Relaxed structures: I41md NbP(101) on P21/c As2Se3(010)

8 cells of NbP(101) on 3 of As2Se3(010), with [10-1] along [101]; the film is strained by +2.1% and −3.2% in the plane and +0.7% along its normal. The learned potential PET-MAD placed the film on the substrate, for up to three pairs of terminations. DFT then relaxed up to 6 Å on each side of the interface, with the rest of the substrate held and the rest of the film rigid, and the same atoms of each slab alone.

The strained slab of I41md NbP(101) alone (64 Nb and 64 P atoms), relaxed in r2SCAN+rVV10:
128
Lattice="-0.1093 12.1222 0 -12.9189 0 0 0 0 25.6" pbc="T T F"
P -12.513 1.202 6.816
P -9.283 1.202 6.816
P -6.053 1.202 6.816
P -2.824 1.202 6.816
P -10.953 7.264 6.816
P -7.723 7.264 6.816
P -4.493 7.264 6.816
P -1.263 7.264 6.816
Nb -12.562 5.453 7.325
Nb -9.332 5.453 7.325
Nb -6.102 5.453 7.325
Nb -2.873 5.453 7.325
Nb -11.002 11.514 7.325
Nb -7.772 11.514 7.325
Nb -4.542 11.514 7.325
Nb -1.312 11.514 7.325
Nb -10.903 2.627 8.066
Nb -7.673 2.627 8.066
Nb -4.443 2.627 8.066
Nb -1.214 2.627 8.066
Nb -12.572 8.688 8.066
Nb -9.343 8.688 8.066
Nb -6.113 8.688 8.066
Nb -2.883 8.688 8.066
P -10.944 4.941 9.117
P -7.715 4.941 9.117
P -4.485 4.941 9.117
P -1.255 4.941 9.117
P -12.614 11.002 9.117
P -9.384 11.002 9.117
P -6.154 11.002 9.117
P -2.925 11.002 9.117
P -12.52 2.177 9.951
P -9.29 2.177 9.951
P -6.06 2.177 9.951
P -2.83 2.177 9.951
P -10.959 8.238 9.951
P -7.73 8.238 9.951
P -4.5 8.238 9.951
P -1.27 8.238 9.951
Nb -10.894 0.296 10.463
Nb -7.665 0.296 10.463
Nb -4.435 0.296 10.463
Nb -1.205 0.296 10.463
Nb -12.564 6.357 10.463
Nb -9.334 6.357 10.463
Nb -6.104 6.357 10.463
Nb -2.875 6.357 10.463
Nb -10.911 3.592 11.272
Nb -7.682 3.592 11.272
Nb -4.452 3.592 11.272
Nb -1.222 3.592 11.272
Nb -12.581 9.654 11.272
Nb -9.351 9.654 11.272
Nb -6.121 9.654 11.272
Nb -2.892 9.654 11.272
P -10.947 5.903 12.355
P -7.717 5.903 12.355
P -4.487 5.903 12.355
P -1.258 5.903 12.355
P -12.616 11.964 12.355
P -9.387 11.964 12.355
P -6.157 11.964 12.355
P -2.927 11.964 12.355
P -12.525 3.122 13.167
P -9.295 3.122 13.167
P -6.065 3.122 13.167
P -2.836 3.122 13.167
P -10.965 9.183 13.167
P -7.735 9.183 13.167
P -4.505 9.183 13.167
P -1.276 9.183 13.167
Nb -10.899 1.26 13.682
Nb -7.669 1.26 13.682
Nb -4.439 1.26 13.682
Nb -1.209 1.26 13.682
Nb -12.568 7.322 13.682
Nb -9.338 7.322 13.682
Nb -6.109 7.322 13.682
Nb -2.879 7.322 13.682
Nb -10.917 4.533 14.502
Nb -7.687 4.533 14.502
Nb -4.458 4.533 14.502
Nb -1.228 4.533 14.502
Nb -12.586 10.594 14.502
Nb -9.357 10.594 14.502
Nb -6.127 10.594 14.502
Nb -2.897 10.594 14.502
P -12.516 0.809 15.543
P -9.287 0.809 15.543
P -6.057 0.809 15.543
P -2.827 0.809 15.543
P -10.956 6.87 15.543
P -7.726 6.87 15.543
P -4.497 6.87 15.543
P -1.267 6.87 15.543
P -12.529 4.072 16.433
P -9.299 4.072 16.433
P -6.069 4.072 16.433
P -2.84 4.072 16.433
P -10.969 10.133 16.433
P -7.739 10.133 16.433
P -4.509 10.133 16.433
P -1.279 10.133 16.433
Nb -10.908 2.172 16.927
Nb -7.678 2.172 16.927
Nb -4.448 2.172 16.927
Nb -1.219 2.172 16.927
Nb -12.577 8.233 16.927
Nb -9.348 8.233 16.927
Nb -6.118 8.233 16.927
Nb -2.888 8.233 16.927
Nb -10.921 5.588 17.58
Nb -7.691 5.588 17.58
Nb -4.462 5.588 17.58
Nb -1.232 5.588 17.58
Nb -12.591 11.649 17.58
Nb -9.361 11.649 17.58
Nb -6.131 11.649 17.58
Nb -2.902 11.649 17.58
P -12.547 1.597 18.809
P -9.317 1.597 18.809
P -6.087 1.597 18.809
P -2.857 1.597 18.809
P -10.986 7.658 18.809
P -7.756 7.658 18.809
P -4.527 7.658 18.809
P -1.297 7.658 18.809
